Relaxed crystal structures

Al2(TeO3)3 (P63/m), relaxed in r2SCAN:
{"group": "P6_3/m", "cell": {"a": 8.983, "c": 7.323}, "sites": [["Al", "4f", "1/3", "2/3", 0.0665], ["Te", "6h", 0.558, 0.0418, 0.25], ["O", "6h", 0.3425, 0.8305, 0.25], ["O", "12i", 0.4986, 0.1494, 0.0648]]}

Si4O7Te (P-62c), relaxed in r2SCAN:
{"group": "P-62c", "cell": {"a": 14.286, "c": 8.469}, "sites": [["Si", "12i", 0.443, 0.1505, 0.0659], ["Si", "12i", 0.627, 0.1093, 0.935], ["Te", "6g", 0.2593, 0, 0], ["O", "6g", 0.6218, 0, 0], ["O", "12i", 0.539, 0.1249, 0.0333], ["O", "12i", 0.7462, 0.2104, 0.961], ["O", "6h", 0.4481, 0.1843, 0.25], ["O", "6h", 0.5976, 0.0987, 0.75]]}

Si4O7Te (P-62c), relaxed in r2SCAN:
{"group": "P-62c", "cell": {"a": 14.223, "c": 8.37}, "sites": [["Si", "12i", 0.1167, 0.4698, 0.0647], ["Si", "12i", 0.1386, 0.6849, 0.5657], ["O", "6g", 0.377, 0, 0], ["O", "6h", 0.131, 0.4489, 0.25], ["O", "6h", 0.4854, 0.3548, 0.25], ["O", "12i", 0.1266, 0.5877, 0.048], ["O", "12i", 0.2092, 0.4661, 0.5411], ["Te", "6g", 0.7361, 0, 0]]}

Si4O7Te (Cmc21), relaxed in r2SCAN:
{"group": "Cmc2_1", "cell": {"a": 19.368, "b": 22.628, "c": 5.03}, "sites": [["Si", "4a", 0, 0.0926, 0.05], ["Si", "4a", 0, 0.1719, 0.5512], ["Si", "8b", 0.1481, 0.0375, 0.07], ["Si", "8b", 0.2137, 0.1641, 0.159], ["Si", "8b", 0.1482, 0.2244, 0.6571], ["O", "4a", 0, 0.1491, 0.2468], ["O", "4a", 0, 0.115, 0.7453], ["O", "8b", 0.0671, 0.0526, 0.1023], ["O", "8b", 0.0672, 0.2118, 0.6051], ["O", "8b", 0.1661, 0.9848, 0.2741], ["O", "8b", 0.1939, 0.0952, 0.1299], ["O", "8b", 0.1951, 0.1847, 0.4587], ["O", "8b", 0.1675, 0.2039, 0.9573], ["Te", "8b", 0.3396, 0.1682, 0.0763]]}

Si4O7Te (P-3m1), relaxed in r2SCAN:
{"group": "P-3m1", "cell": {"a": 21.828, "c": 5.081}, "sites": [["Si", "12j", 0.4753, 0.666, 0.411], ["Si", "12j", 0.5221, 0.62, 0.91], ["O", "6i", 0.3923, 0.6077, 0.4412], ["O", "6i", 0.257, 0.743, 0.4671], ["O", "6i", 0.4633, 0.5367, 0.9277], ["O", "12j", 0.5212, 0.6498, 0.6194], ["O", "12j", 0.5018, 0.6638, 0.1164], ["Te", "6g", 0.3562, 0, 0]]}

Rh2(TeO3)3 (P63/m), relaxed in r2SCAN:
{"group": "P6_3/m", "cell": {"a": 8.872, "c": 7.874}, "sites": [["Rh", "4f", "1/3", "2/3", 0.0724], ["Te", "6h", 0.5578, 0.0496, 0.25], ["O", "6h", 0.33, 0.8384, 0.25], ["O", "12i", 0.4859, 0.1498, 0.0777]]}

Si4O7Te (P-3), relaxed in r2SCAN:
{"group": "P-3", "cell": {"a": 14.255, "c": 8.332}, "sites": [["Si", "6g", 0.4406, 0.1411, 0.3289], ["Si", "6g", 0.6333, 0.1089, 0.1922], ["Si", "6g", 0.3185, 0.8613, 0.1775], ["Si", "6g", 0.5263, 0.8737, 0.301], ["O", "6g", 0.5357, 0.1217, 0.2641], ["O", "6g", 0.7475, 0.2034, 0.2571], ["O", "6g", 0.4084, 0.8647, 0.3005], ["O", "6g", 0.5282, 0.7872, 0.1773], ["O", "6g", 0.4502, 0.1538, 0.5217], ["O", "6g", 0.6283, 0.1148, -0.0005], ["O", "6g", 0.618, -0.0064, 0.247], ["Te", "6g", 0.2574, 0.9909, 0.2532]]}

K2TeO4 (Pbcn), relaxed in r2SCAN:
{"group": "Pbcn", "cell": {"a": 11.096, "b": 7.749, "c": 5.193}, "sites": [["K", "8d", 0.1755, 0.3802, 0.6719], ["Te", "4c", 0, 0.1168, 0.25], ["O", "8d", 0.0946, 0.0714, 0.5687], ["O", "8d", 0.1122, 0.2798, 0.1438]]}

K2TeO4 (Pnma), relaxed in r2SCAN:
{"group": "Pnma", "cell": {"a": 7.949, "b": 6.432, "c": 10.606}, "sites": [["K", "4c", 0.1799, 0.25, 0.0671], ["K", "4c", 1.0153, 0.25, 0.7267], ["Te", "4c", 0.2087, 0.25, 0.4065], ["O", "8d", 0.2457, 0.022, 0.3081], ["O", "4c", 0.3601, 0.25, 0.5362], ["O", "4c", 0.9968, 0.25, 0.4689]]}
